Relaxed structures from a DFT study of these cases:
- dichlorobis(cyclopentadienyl)hafnium adsorbed on a full inhibitor layer of bis(dimethylamino)dimethylsilane (bound by SiMe2(NMe2)2 → SiC6H17N2* + ½ H2; 1.9 per nm²) on bare Ru(0001)
- the reaction HfCp2Cl2 → Hf(C5H5)2Cl* + Cl* (HfCp2Cl2 = dichlorobis(cyclopentadienyl)hafnium) at a full inhibitor layer of bis(dimethylamino)dimethylsilane (bound by SiMe2(NMe2)2 → SiC6H17N2* + ½ H2; 1.9 per nm²) on bare Ru(0001)
- the reaction HfCp2Cl2 → C10H9Cl2Hf* + H* (by C-H scission; HfCp2Cl2 = dichlorobis(cyclopentadienyl)hafnium) at a full inhibitor layer of bis(dimethylamino)dimethylsilane (bound by SiMe2(NMe2)2 → SiC6H17N2* + ½ H2; 1.9 per nm²) on bare Ru(0001)
- the reaction [C6H17N2Si]* + HfCp2Cl2 → Cl* + [C6H17N2Si]Hf(C5H5)2Cl* (HfCp2Cl2 = dichlorobis(cyclopentadienyl)hafnium) at a full inhibitor layer of bis(dimethylamino)dimethylsilane (bound by SiMe2(NMe2)2 → SiC6H17N2* + ½ H2; 1.9 per nm²) on bare Ru(0001)
- dichlorobis(cyclopentadienyl)hafnium adsorbed on a full inhibitor layer of bis(dimethylamino)dimethylsilane (bound by SiMe2(NMe2)2 → SiC6H17N2* + ½ H2; 1.9 per nm²), less one molecule per cell, on bare Ru(0001)
- the reaction HfCp2Cl2 → Hf(C5H5)2Cl* + Cl* (HfCp2Cl2 = dichlorobis(cyclopentadienyl)hafnium) at a full inhibitor layer of bis(dimethylamino)dimethylsilane (bound by SiMe2(NMe2)2 → SiC6H17N2* + ½ H2; 1.9 per nm²), less one molecule per cell, on bare Ru(0001)

They can include metastable forms and reference structures, such as a clean host or a free molecule. Learned potentials proposed many of the starting structures, and made any amorphous part.

A slab (C18H51N6Ru100Si3), relaxed in r2SCAN+rVV10 with the first 50 atoms held:
178
Lattice="13.485 0 0 -6.7425 11.6784 0 0 0 25" pbc="T T F"
Ru 0 1.557 6
Ru 2.697 1.557 6
Ru 5.394 1.557 6
Ru 8.091 1.557 6
Ru 10.788 1.557 6
Ru -1.349 3.893 6
Ru 1.348 3.893 6
Ru 4.045 3.893 6
Ru 6.742 3.893 6
Ru 9.439 3.893 6
Ru -2.697 6.229 6
Ru 0 6.229 6
Ru 2.697 6.229 6
Ru 5.394 6.229 6
Ru 8.091 6.229 6
Ru -4.046 8.564 6
Ru -1.349 8.564 6
Ru 1.348 8.564 6
Ru 4.045 8.564 6
Ru 6.742 8.564 6
Ru -5.394 10.9 6
Ru -2.697 10.9 6
Ru 0 10.9 6
Ru 2.697 10.9 6
Ru 5.394 10.9 6
Ru 1.348 0.779 8.126
Ru 4.045 0.779 8.126
Ru 6.742 0.779 8.126
Ru 9.439 0.779 8.126
Ru 12.136 0.779 8.126
Ru 0 3.114 8.126
Ru 2.697 3.114 8.126
Ru 5.394 3.114 8.126
Ru 8.091 3.114 8.126
Ru 10.788 3.114 8.126
Ru -1.349 5.45 8.126
Ru 1.348 5.45 8.126
Ru 4.045 5.45 8.126
Ru 6.742 5.45 8.126
Ru 9.439 5.45 8.126
Ru -2.697 7.786 8.126
Ru 0 7.786 8.126
Ru 2.697 7.786 8.126
Ru 5.394 7.786 8.126
Ru 8.091 7.786 8.126
Ru -4.046 10.121 8.126
Ru -1.349 10.121 8.126
Ru 1.348 10.121 8.126
Ru 4.045 10.121 8.126
Ru 6.742 10.121 8.126
Ru 5.397 1.562 10.248
Ru -1.366 3.886 10.226
Ru 9.438 3.883 10.248
Ru 2.7 6.225 10.247
Ru 5.397 6.222 10.246
Ru 8.085 6.223 10.25
Ru 6.75 8.566 10.242
Ru -5.394 10.9 10.245
Ru 2.702 10.903 10.246
Ru 5.392 10.894 10.236
Ru 0.003 1.551 10.251
Ru 2.697 1.56 10.256
Ru 8.091 1.563 10.255
Ru 10.791 1.564 10.254
Ru 1.354 3.89 10.25
Ru 4.06 3.892 10.259
Ru 6.737 3.9 10.276
Ru -2.697 6.224 10.267
Ru -0.012 6.234 10.285
Ru -4.042 8.563 10.253
Ru -1.341 8.56 10.257
Ru 1.337 8.559 10.254
Ru 4.044 8.569 10.25
Ru -2.687 10.896 10.253
Ru -0.005 10.887 10.251
Ru 12.151 0.723 12.305
Ru 1.373 0.765 12.291
Ru 4.014 0.772 12.281
Ru 6.781 0.764 12.274
Ru 9.432 0.785 12.303
Ru 0.008 3.104 12.306
Ru 2.681 3.084 12.282
Ru 8.146 3.106 12.292
Ru -1.375 5.414 12.325
Ru 4.002 5.448 12.335
Ru 1.36 5.463 12.28
Ru 9.422 5.461 12.287
Ru -2.724 7.775 12.301
Ru 2.703 7.8 12.273
Ru 5.381 7.83 12.276
Ru 8.131 7.81 12.276
Ru -4.085 10.133 12.29
Ru -1.359 10.135 12.346
Ru 4.046 10.119 12.283
Ru 6.761 10.116 12.289
Ru 1.386 10.15 12.28
Ru 5.411 3.085 12.386
Ru 10.793 3.1 12.411
Ru 6.741 5.499 12.379
Ru 0.02 7.794 12.407
C -1.427 3.67 14.047
H -0.29 3.385 14.106
H -1.402 4.801 14.228
H 12.247 0.248 14.335
C 3.669 5.357 14.464
H 5.205 7.486 14.457
C -1.368 10.45 14.473
N 6.567 5.837 14.632
H -2.707 7.1 14.575
H 2.345 8.219 14.601
H 7.624 2.942 14.708
N 5.502 3.048 14.668
H 2.853 4.676 14.728
H 6.93 7.922 14.654
N 0.233 7.962 14.724
H 1.424 9.732 14.665
H -0.59 11.179 14.723
H 9.798 0.747 14.759
H 4.478 1.215 14.843
H 1.046 6.006 14.799
H -2.331 10.871 14.79
H 6.804 1.404 14.876
H 3.43 2.629 14.933
H 8.333 4.729 14.912
H 3.406 6.33 14.89
H 8.53 6.462 15.016
C 6.15 7.22 14.963
C 1.465 8.702 15.05
C 4.399 2.231 15.233
C 6.757 2.458 15.166
Si 5.234 4.754 15.162
H 1.114 2.976 15.326
C 7.87 5.635 15.287
H -3.555 8.457 15.331
C 12.434 0.497 15.422
H -0.619 6.135 15.371
C 0.345 6.635 15.359
C -2.673 7.815 15.415
Si -1.164 8.902 15.42
H -0.042 0.907 15.484
C 10.114 0.823 15.825
Si -1.753 3.096 15.829
H 5.67 11.192 15.91
N 11.442 1.382 15.955
H 5.983 7.346 16.043
H 9.364 3.619 16.074
H 1.619 8.747 16.139
H 3.353 11.483 16.231
H 4.462 2.188 16.329
H 6.827 2.524 16.262
H -2.774 7.226 16.331
H 9.374 1.421 16.357
C 1.014 3.214 16.389
H 7.778 5.597 16.381
H 0.71 6.721 16.392
C 10.261 3.909 16.614
H 1.691 4.054 16.605
H 10.33 4.998 16.591
N -0.348 3.562 16.741
H -0.22 11.231 16.758
H 1.381 2.346 16.961
C 5.264 4.761 17.049
N -0.802 9.241 17.088
H 4.382 4.241 17.43
H 5.207 5.784 17.428
H 6.144 4.295 17.501
C -0.212 10.48 17.547
H 10.137 3.587 17.651
H -1.265 7.313 17.8
H 0.831 10.345 17.878
C -0.834 8.253 18.145
C -0.436 3.858 18.158
H -1.424 4.226 18.429
H 0.29 4.641 18.417
H -0.772 10.884 18.402
H 0.176 8.03 18.526
H -0.211 2.983 18.787
H -1.43 8.606 18.998

A slab (C22Cl2H44HfN4Ru100Si2), relaxed in r2SCAN+rVV10 with the first 50 atoms held:
175
Lattice="13.485 0 0 -6.7425 11.6784 0 0 0 25" pbc="T T F"
Ru 0 1.557 6
Ru 2.697 1.557 6
Ru 5.394 1.557 6
Ru 8.091 1.557 6
Ru 10.788 1.557 6
Ru -1.349 3.893 6
Ru 1.348 3.893 6
Ru 4.045 3.893 6
Ru 6.742 3.893 6
Ru 9.439 3.893 6
Ru -2.697 6.229 6
Ru 0 6.229 6
Ru 2.697 6.229 6
Ru 5.394 6.229 6
Ru 8.091 6.229 6
Ru -4.046 8.564 6
Ru -1.349 8.564 6
Ru 1.348 8.564 6
Ru 4.045 8.564 6
Ru 6.742 8.564 6
Ru -5.394 10.9 6
Ru -2.697 10.9 6
Ru 0 10.9 6
Ru 2.697 10.9 6
Ru 5.394 10.9 6
Ru 1.348 0.779 8.126
Ru 4.045 0.779 8.126
Ru 6.742 0.779 8.126
Ru 9.439 0.779 8.126
Ru 12.136 0.779 8.126
Ru 0 3.114 8.126
Ru 2.697 3.114 8.126
Ru 5.394 3.114 8.126
Ru 8.091 3.114 8.126
Ru 10.788 3.114 8.126
Ru -1.349 5.45 8.126
Ru 1.348 5.45 8.126
Ru 4.045 5.45 8.126
Ru 6.742 5.45 8.126
Ru 9.439 5.45 8.126
Ru -2.697 7.786 8.126
Ru 0 7.786 8.126
Ru 2.697 7.786 8.126
Ru 5.394 7.786 8.126
Ru 8.091 7.786 8.126
Ru -4.046 10.121 8.126
Ru -1.349 10.121 8.126
Ru 1.348 10.121 8.126
Ru 4.045 10.121 8.126
Ru 6.742 10.121 8.126
Ru 2.697 1.558 10.248
Ru 5.393 1.564 10.248
Ru 8.087 1.558 10.246
Ru -4.041 8.566 10.245
Ru 6.744 8.567 10.245
Ru -5.394 10.901 10.241
Ru -2.693 10.902 10.25
Ru 2.693 10.9 10.245
Ru 5.393 10.905 10.245
Ru -0.012 1.557 10.261
Ru 10.801 1.559 10.253
Ru -1.349 3.886 10.253
Ru 1.344 3.89 10.251
Ru 4.057 3.893 10.269
Ru 6.728 3.903 10.277
Ru 9.443 3.889 10.251
Ru -2.694 6.228 10.254
Ru -0.006 6.232 10.255
Ru 2.701 6.223 10.251
Ru 5.398 6.218 10.256
Ru 8.086 6.227 10.257
Ru -1.346 8.569 10.264
Ru 1.343 8.565 10.251
Ru 4.042 8.563 10.258
Ru -0.005 10.895 10.253
Ru 1.384 0.753 12.275
Ru 4.008 0.783 12.282
Ru 6.773 0.758 12.277
Ru 9.404 0.765 12.27
Ru 2.695 3.095 12.274
Ru 8.101 3.111 12.27
Ru -1.369 5.475 12.28
Ru 1.352 5.453 12.265
Ru 9.454 5.476 12.288
Ru -2.717 7.77 12.292
Ru 0.001 7.78 12.346
Ru 2.699 7.811 12.286
Ru 5.383 7.825 12.276
Ru 8.139 7.828 12.282
Ru -4.073 10.133 12.294
Ru -1.364 10.134 12.335
Ru 1.38 10.141 12.291
Ru 4.029 10.088 12.281
Ru 6.759 10.101 12.283
Ru 12.131 0.728 12.384
Ru 0.013 3.114 12.363
Ru 5.398 3.089 12.402
Ru 10.753 3.128 12.368
Ru 4.016 5.461 12.367
Ru 6.774 5.498 12.386
H 7.7 2.835 14.504
C 10.59 3.163 14.53
C 3.869 5.514 14.531
N 0.023 3.167 14.632
H 5.578 7.568 14.554
H 9.904 0.557 14.723
N 12.038 0.579 14.666
N 5.603 3.077 14.718
H 2.083 3.255 14.677
H -0.956 5.059 14.691
H 0.811 5.119 14.675
N 6.786 5.799 14.673
H 7.334 7.84 14.674
H 3.929 10.643 14.742
H 8.849 6.126 14.839
H 4.315 1.397 14.855
H 6.807 1.359 14.865
H 1.473 1.628 14.878
H 9.68 2.679 14.893
H 10.568 4.194 14.898
H 2.992 4.974 14.896
H 3.74 6.547 14.876
Cl 0.551 7.784 14.903
H 6.162 10.359 14.882
Cl -1.413 10.625 14.854
H -6.152 11.663 14.889
C 6.506 7.209 15.022
C 6.869 2.43 15.09
C -0.053 4.573 15.07
H -2.338 6.742 15.093
C 4.013 11.672 15.12
Si 12.044 2.299 15.183
C 1.295 2.665 15.155
H 8.367 4.461 15.161
Si 5.4 4.799 15.206
C 6.342 11.382 15.237
C 8.084 5.495 15.307
C 4.541 2.311 15.409
H -3.725 8.954 15.436
H 3.639 2.905 15.483
H 1.486 11.081 15.88
C -2.442 7.261 16.04
H 6.414 7.336 16.112
H 7.092 2.556 16.161
H 1.364 2.789 16.247
H -0.022 4.65 16.167
C -3.181 8.443 16.22
H 3.957 11.644 16.218
H 6.305 11.386 16.336
H 4.859 2.045 16.426
H 8.058 5.72 16.382
Hf -0.746 9.026 16.554
C 1.154 10.625 16.802
H 2.387 8.782 16.904
C 12.143 2.279 17.07
C 5.462 4.782 17.096
C -1.818 6.933 17.276
C 1.617 9.403 17.334
H 6.273 0.319 17.48
H -0.439 1.816 17.475
H 11.284 1.751 17.491
H -1.392 3.302 17.453
H 4.559 4.315 17.496
H 6.323 4.254 17.514
H 5.486 5.803 17.485
H -1.189 6.077 17.466
C -3.008 8.875 17.559
C 0.099 11.092 17.63
H -3.44 9.762 18
C -2.19 7.921 18.219
C 0.837 9.091 18.471
C -0.092 10.149 18.664
H 0.939 8.213 19.091
H -1.891 7.948 19.256
H -0.821 10.22 19.457

A slab (C22Cl2H44HfN4Ru100Si2), relaxed in r2SCAN+rVV10 with the first 50 atoms held:
175
Lattice="13.485 0 0 -6.7425 11.6784 0 0 0 25" pbc="T T F"
Ru 0 1.557 6
Ru 2.697 1.557 6
Ru 5.394 1.557 6
Ru 8.091 1.557 6
Ru 10.788 1.557 6
Ru -1.349 3.893 6
Ru 1.348 3.893 6
Ru 4.045 3.893 6
Ru 6.742 3.893 6
Ru 9.439 3.893 6
Ru -2.697 6.229 6
Ru 0 6.229 6
Ru 2.697 6.229 6
Ru 5.394 6.229 6
Ru 8.091 6.229 6
Ru -4.046 8.564 6
Ru -1.349 8.564 6
Ru 1.348 8.564 6
Ru 4.045 8.564 6
Ru 6.742 8.564 6
Ru -5.394 10.9 6
Ru -2.697 10.9 6
Ru 0 10.9 6
Ru 2.697 10.9 6
Ru 5.394 10.9 6
Ru 1.348 0.779 8.126
Ru 4.045 0.779 8.126
Ru 6.742 0.779 8.126
Ru 9.439 0.779 8.126
Ru 12.136 0.779 8.126
Ru 0 3.114 8.126
Ru 2.697 3.114 8.126
Ru 5.394 3.114 8.126
Ru 8.091 3.114 8.126
Ru 10.788 3.114 8.126
Ru -1.349 5.45 8.126
Ru 1.348 5.45 8.126
Ru 4.045 5.45 8.126
Ru 6.742 5.45 8.126
Ru 9.439 5.45 8.126
Ru -2.697 7.786 8.126
Ru 0 7.786 8.126
Ru 2.697 7.786 8.126
Ru 5.394 7.786 8.126
Ru 8.091 7.786 8.126
Ru -4.046 10.121 8.126
Ru -1.349 10.121 8.126
Ru 1.348 10.121 8.126
Ru 4.045 10.121 8.126
Ru 6.742 10.121 8.126
Ru 5.394 1.559 10.246
Ru 8.085 1.557 10.243
Ru -4.043 8.566 10.244
Ru -1.349 8.568 10.247
Ru 1.345 8.565 10.242
Ru 6.744 8.567 10.247
Ru -5.394 10.902 10.242
Ru 2.695 10.897 10.247
Ru 5.394 10.904 10.248
Ru -0.011 1.56 10.27
Ru 2.692 1.558 10.254
Ru 10.802 1.56 10.251
Ru -1.342 3.884 10.253
Ru 1.344 3.886 10.258
Ru 4.056 3.892 10.26
Ru 6.732 3.902 10.275
Ru 9.447 3.891 10.252
Ru -2.696 6.229 10.259
Ru -0.003 6.232 10.258
Ru 2.702 6.221 10.255
Ru 5.398 6.22 10.252
Ru 8.088 6.227 10.257
Ru 4.045 8.566 10.254
Ru -2.694 10.902 10.255
Ru -0.003 10.897 10.253
Ru 1.386 0.764 12.285
Ru 4.011 0.777 12.285
Ru 6.778 0.764 12.277
Ru 9.404 0.756 12.267
Ru 2.685 3.093 12.278
Ru 8.101 3.114 12.272
Ru 10.746 3.114 12.349
Ru -1.362 5.485 12.292
Ru 1.339 5.485 12.283
Ru 4.012 5.463 12.345
Ru 9.451 5.479 12.29
Ru -2.702 7.772 12.297
Ru 0.009 7.767 12.296
Ru 2.66 7.805 12.298
Ru 5.383 7.822 12.277
Ru 8.138 7.823 12.284
Ru -4.072 10.131 12.296
Ru -1.347 10.114 12.344
Ru 1.371 10.122 12.294
Ru 4.026 10.085 12.288
Ru 6.764 10.096 12.283
Ru 12.129 0.725 12.382
Ru 0.014 3.12 12.404
Ru 5.403 3.087 12.386
Ru 6.768 5.492 12.383
C 10.43 3.007 14.478
C 3.812 5.518 14.491
H 5.538 7.55 14.524
H -1.319 4.997 14.638
N 12.073 0.535 14.661
H 7.603 2.786 14.661
N 5.506 3.053 14.663
N -0.146 3.222 14.734
N 6.728 5.768 14.67
H 7.296 7.802 14.688
H 4.151 10.456 14.7
H 0.686 0.191 14.799
H 9.954 0.272 14.814
H 4.395 1.266 14.823
H 9.551 2.419 14.76
H 2.918 4.982 14.819
H 0.425 5.25 14.799
H 3.686 6.547 14.85
H 6.424 10.429 14.832
Cl -1.294 10.478 14.847
H 6.666 1.31 14.866
H 3.439 2.743 14.868
H 10.295 4.008 14.9
H 8.797 6.072 14.869
H 1.48 1.9 15.043
C 6.453 7.18 15.015
H 1.405 9.248 15.034
C 6.718 2.369 15.142
C -0.411 4.621 15.126
H -2.097 7.07 15.106
C 4.139 11.469 15.134
Si 11.909 2.242 15.191
C 4.363 2.29 15.207
H 8.281 4.415 15.185
Si 5.322 4.772 15.184
C 6.493 11.469 15.184
H 1.824 3.609 15.277
C 8.013 5.453 15.325
H -3.827 9.065 15.336
C 1.084 2.83 15.441
H 6.329 7.309 16.101
C -2.438 7.486 16.05
C 1.243 9.143 16.102
H 6.821 2.439 16.235
H -0.525 4.714 16.217
C -3.367 8.552 16.172
H 4.15 11.368 16.229
H 4.393 2.245 16.305
H 0.817 6.976 16.279
H 6.504 11.465 16.284
H 7.972 5.678 16.4
H 0.922 2.743 16.525
C 0.914 7.939 16.757
H 1.423 11.226 16.868
Hf -1.112 9.359 16.981
C 11.849 2.197 17.079
C 5.353 4.751 17.069
C 1.264 10.177 17.068
H 10.904 1.747 17.392
C -2.048 7.101 17.354
H -1.63 3.212 17.484
H 6.214 4.243 17.51
H 4.452 4.267 17.452
H 5.343 5.775 17.453
C -3.524 8.843 17.538
H -0.831 1.642 17.566
H -1.358 6.311 17.605
H -4.123 9.637 17.954
C 0.752 8.223 18.144
C -2.692 7.961 18.278
C 0.982 9.604 18.331
Cl -1.688 11.305 18.28
H 0.515 7.511 18.92
H 0.902 10.139 19.264
H -2.587 7.939 19.353

A slab (C12H34N4Ru100Si2), relaxed in r2SCAN+rVV10 with the first 50 atoms held:
152
Lattice="13.485 0 0 -6.7425 11.6784 0 0 0 25" pbc="T T F"
Ru 0 1.557 6
Ru 2.697 1.557 6
Ru 5.394 1.557 6
Ru 8.091 1.557 6
Ru 10.788 1.557 6
Ru -1.349 3.893 6
Ru 1.348 3.893 6
Ru 4.045 3.893 6
Ru 6.742 3.893 6
Ru 9.439 3.893 6
Ru -2.697 6.229 6
Ru 0 6.229 6
Ru 2.697 6.229 6
Ru 5.394 6.229 6
Ru 8.091 6.229 6
Ru -4.046 8.564 6
Ru -1.349 8.564 6
Ru 1.348 8.564 6
Ru 4.045 8.564 6
Ru 6.742 8.564 6
Ru -5.394 10.9 6
Ru -2.697 10.9 6
Ru 0 10.9 6
Ru 2.697 10.9 6
Ru 5.394 10.9 6
Ru 1.348 0.779 8.126
Ru 4.045 0.779 8.126
Ru 6.742 0.779 8.126
Ru 9.439 0.779 8.126
Ru 12.136 0.779 8.126
Ru 0 3.114 8.126
Ru 2.697 3.114 8.126
Ru 5.394 3.114 8.126
Ru 8.091 3.114 8.126
Ru 10.788 3.114 8.126
Ru -1.349 5.45 8.126
Ru 1.348 5.45 8.126
Ru 4.045 5.45 8.126
Ru 6.742 5.45 8.126
Ru 9.439 5.45 8.126
Ru -2.697 7.786 8.126
Ru 0 7.786 8.126
Ru 2.697 7.786 8.126
Ru 5.394 7.786 8.126
Ru 8.091 7.786 8.126
Ru -4.046 10.121 8.126
Ru -1.349 10.121 8.126
Ru 1.348 10.121 8.126
Ru 4.045 10.121 8.126
Ru 6.742 10.121 8.126
Ru 2.691 1.557 10.25
Ru 8.086 1.557 10.239
Ru 9.445 3.893 10.248
Ru -4.044 8.566 10.25
Ru -1.348 8.569 10.24
Ru 1.347 8.564 10.25
Ru 6.746 8.569 10.247
Ru -5.395 10.904 10.241
Ru 2.694 10.898 10.245
Ru 5.394 10.905 10.247
Ru -0.01 1.562 10.274
Ru 5.394 1.56 10.251
Ru 10.801 1.559 10.251
Ru -1.341 3.885 10.254
Ru 1.343 3.887 10.258
Ru 4.056 3.89 10.259
Ru 6.731 3.9 10.275
Ru -2.697 6.23 10.256
Ru -0.003 6.231 10.254
Ru 2.702 6.224 10.255
Ru 5.399 6.221 10.252
Ru 8.089 6.228 10.258
Ru 4.042 8.567 10.255
Ru -2.695 10.902 10.252
Ru -0.003 10.898 10.251
Ru 4.031 0.75 12.291
Ru 6.756 0.735 12.285
Ru 1.389 0.766 12.287
Ru 9.4 0.756 12.266
Ru 2.684 3.089 12.277
Ru 8.1 3.112 12.27
Ru 10.743 3.115 12.341
Ru -1.363 5.488 12.291
Ru 1.34 5.484 12.279
Ru 4.014 5.46 12.341
Ru 9.45 5.478 12.288
Ru -2.692 7.793 12.303
Ru -0.002 7.79 12.299
Ru 2.662 7.803 12.297
Ru 5.384 7.822 12.276
Ru 8.135 7.823 12.285
Ru -4.048 10.129 12.301
Ru -1.35 10.116 12.303
Ru 1.345 10.12 12.303
Ru 4.025 10.089 12.287
Ru 6.761 10.101 12.283
Ru 12.128 0.732 12.381
Ru 0.012 3.129 12.41
Ru 5.4 3.082 12.382
Ru 6.767 5.489 12.384
C 10.423 3.032 14.467
C 3.812 5.502 14.484
H 5.529 7.527 14.518
N 12.069 0.567 14.644
H 7.599 2.753 14.649
H -1.325 5.063 14.633
N 5.501 3.024 14.651
N -0.155 3.272 14.721
N 6.724 5.749 14.661
H 7.284 7.786 14.698
H 4.139 10.493 14.693
H 0.681 0.21 14.792
H 9.947 0.313 14.788
H 4.417 1.221 14.816
H 9.547 2.446 14.761
H 2.918 4.967 14.808
H 0.42 5.306 14.816
H 3.69 6.528 14.85
H 6.411 10.454 14.825
H 6.659 1.278 14.852
H 3.433 2.684 14.852
H 10.292 4.037 14.877
H 8.791 6.059 14.893
C 6.441 7.159 15.012
H 1.452 1.933 15.052
C 6.713 2.339 15.13
C -0.421 4.676 15.122
C 4.128 11.509 15.116
C 4.365 2.25 15.195
Si 11.91 2.278 15.178
H 8.274 4.397 15.19
Si 5.319 4.747 15.169
C 6.483 11.494 15.174
H 1.822 3.641 15.262
C 8.002 5.434 15.332
C 1.07 2.875 15.436
H 6.308 7.28 16.097
H 6.818 2.412 16.222
H -0.546 4.767 16.21
H 4.131 11.421 16.211
H 4.391 2.22 16.294
H 6.489 11.492 16.273
H 7.939 5.649 16.407
H 0.904 2.806 16.519
C 11.854 2.225 17.064
C 5.354 4.719 17.055
H 10.903 1.79 17.378
H 4.451 4.24 17.439
H 5.349 5.741 17.442
H -0.833 1.653 17.542
H -1.603 3.237 17.475
H 6.214 4.207 17.493

A slab (C22Cl2H44HfN4Ru100Si2), relaxed in r2SCAN+rVV10 with the first 50 atoms held:
175
Lattice="13.485 0 0 -6.7425 11.6784 0 0 0 25" pbc="T T F"
Ru 0 1.557 6
Ru 2.697 1.557 6
Ru 5.394 1.557 6
Ru 8.091 1.557 6
Ru 10.788 1.557 6
Ru -1.349 3.893 6
Ru 1.348 3.893 6
Ru 4.045 3.893 6
Ru 6.742 3.893 6
Ru 9.439 3.893 6
Ru -2.697 6.229 6
Ru 0 6.229 6
Ru 2.697 6.229 6
Ru 5.394 6.229 6
Ru 8.091 6.229 6
Ru -4.046 8.564 6
Ru -1.349 8.564 6
Ru 1.348 8.564 6
Ru 4.045 8.564 6
Ru 6.742 8.564 6
Ru -5.394 10.9 6
Ru -2.697 10.9 6
Ru 0 10.9 6
Ru 2.697 10.9 6
Ru 5.394 10.9 6
Ru 1.348 0.779 8.126
Ru 4.045 0.779 8.126
Ru 6.742 0.779 8.126
Ru 9.439 0.779 8.126
Ru 12.136 0.779 8.126
Ru 0 3.114 8.126
Ru 2.697 3.114 8.126
Ru 5.394 3.114 8.126
Ru 8.091 3.114 8.126
Ru 10.788 3.114 8.126
Ru -1.349 5.45 8.126
Ru 1.348 5.45 8.126
Ru 4.045 5.45 8.126
Ru 6.742 5.45 8.126
Ru 9.439 5.45 8.126
Ru -2.697 7.786 8.126
Ru 0 7.786 8.126
Ru 2.697 7.786 8.126
Ru 5.394 7.786 8.126
Ru 8.091 7.786 8.126
Ru -4.046 10.121 8.126
Ru -1.349 10.121 8.126
Ru 1.348 10.121 8.126
Ru 4.045 10.121 8.126
Ru 6.742 10.121 8.126
Ru 8.091 1.56 10.239
Ru -2.695 6.223 10.242
Ru 2.708 6.221 10.242
Ru 5.396 6.22 10.248
Ru 8.093 6.233 10.246
Ru 1.338 8.565 10.248
Ru 6.742 8.567 10.246
Ru -2.689 10.903 10.224
Ru -0.003 10.895 10.218
Ru 2.702 10.899 10.238
Ru 5.39 10.904 10.246
Ru -0.018 1.561 10.276
Ru 2.703 1.564 10.253
Ru 5.392 1.568 10.266
Ru 10.802 1.559 10.251
Ru -1.342 3.879 10.272
Ru 1.344 3.884 10.268
Ru 4.06 3.893 10.271
Ru 6.731 3.906 10.277
Ru 9.445 3.888 10.251
Ru -0.016 6.228 10.25
Ru -4.048 8.572 10.261
Ru -1.356 8.575 10.265
Ru 4.044 8.566 10.253
Ru -5.398 10.904 10.25
Ru 6.756 0.734 12.26
Ru 1.337 0.77 12.265
Ru 4.057 0.753 12.318
Ru 9.4 0.765 12.263
Ru 2.724 3.097 12.279
Ru 8.105 3.118 12.272
Ru -1.361 5.438 12.281
Ru 4.04 5.441 12.344
Ru 9.428 5.43 12.269
Ru 1.334 5.462 12.277
Ru 2.69 7.805 12.296
Ru 5.389 7.818 12.275
Ru 8.063 7.823 12.265
Ru -4.048 10.147 12.321
Ru -1.309 10.134 12.311
Ru 4.033 10.089 12.27
Ru 6.745 10.099 12.281
Ru 1.353 10.153 12.283
Ru 12.106 0.712 12.387
Ru 0.025 3.109 12.401
Ru 5.43 3.102 12.398
Ru 10.776 3.126 12.369
Ru 6.771 5.52 12.383
Ru -2.705 7.784 12.373
Ru -0.001 7.798 12.366
H -3.672 6.985 13.731
Cl 1.305 7.037 14.23
H 1.229 1.012 14.423
H 7.899 3.572 14.401
H 7.506 1.849 14.542
C 10.747 3.257 14.534
C 3.849 5.265 14.477
H 5.279 7.461 14.532
H 9.728 0.784 14.566
C -3.012 7.524 14.581
Cl -3.271 11.115 14.607
N 11.849 0.508 14.682
H 2.228 2.441 14.701
N 0.17 2.825 14.722
N 5.854 3.153 14.684
H 3.104 4.502 14.727
H 6.969 7.991 14.684
H 3.543 10.777 14.652
N 6.709 5.893 14.775
H -1.252 6.196 14.826
H 1.694 9.698 14.761
H 6.963 0.214 14.86
C 7.263 2.84 14.926
H 9.784 2.947 14.949
H 10.896 4.292 14.864
H 8.755 5.291 14.876
H 3.486 6.201 14.908
Hf -1.445 9.284 14.935
H 5.637 10.179 14.949
C 10.465 0.112 15.027
H 5.142 1.206 14.971
C 1.301 1.945 15
C 6.235 7.267 15.048
H 1.228 4.618 15.052
H -6.479 11.272 15.069
Si 12.056 2.203 15.221
Si 5.405 4.783 15.235
C -1.954 6.87 15.29
H -4.546 8.952 15.321
C 5.957 11.157 15.324
C 5.041 2.182 15.431
H 3.991 2.46 15.393
C 0.41 4.061 15.498
H -0.477 4.688 15.493
C 7.976 5.691 15.529
C -3.683 8.342 15.536
C 0.937 9.921 15.504
C 0.169 11.097 15.579
H 8.328 6.641 15.916
H 7.524 2.873 15.995
H 10.302 0.109 16.115
H 1.37 1.672 16.066
H 6.072 7.435 16.124
H 7.849 5.018 16.379
H 5.836 11.174 16.416
H 5.362 2.135 16.479
H 0.662 3.82 16.539
C -1.971 7.296 16.626
C 0.542 9.075 16.568
C -0.714 10.98 16.683
H 0.95 8.1 16.782
C -3.029 8.224 16.775
H 5.294 0.023 17.003
C 12.079 2.154 17.109
C 5.336 4.74 17.122
C -0.451 9.746 17.309
H 4.395 4.286 17.442
H -1.267 7.006 17.392
H 11.229 1.584 17.491
H -0.5 1.715 17.537
H -1.503 3.167 17.507
H 5.348 5.758 17.523
H 6.146 4.19 17.606
H -3.297 8.746 17.682
H -0.952 9.368 18.186
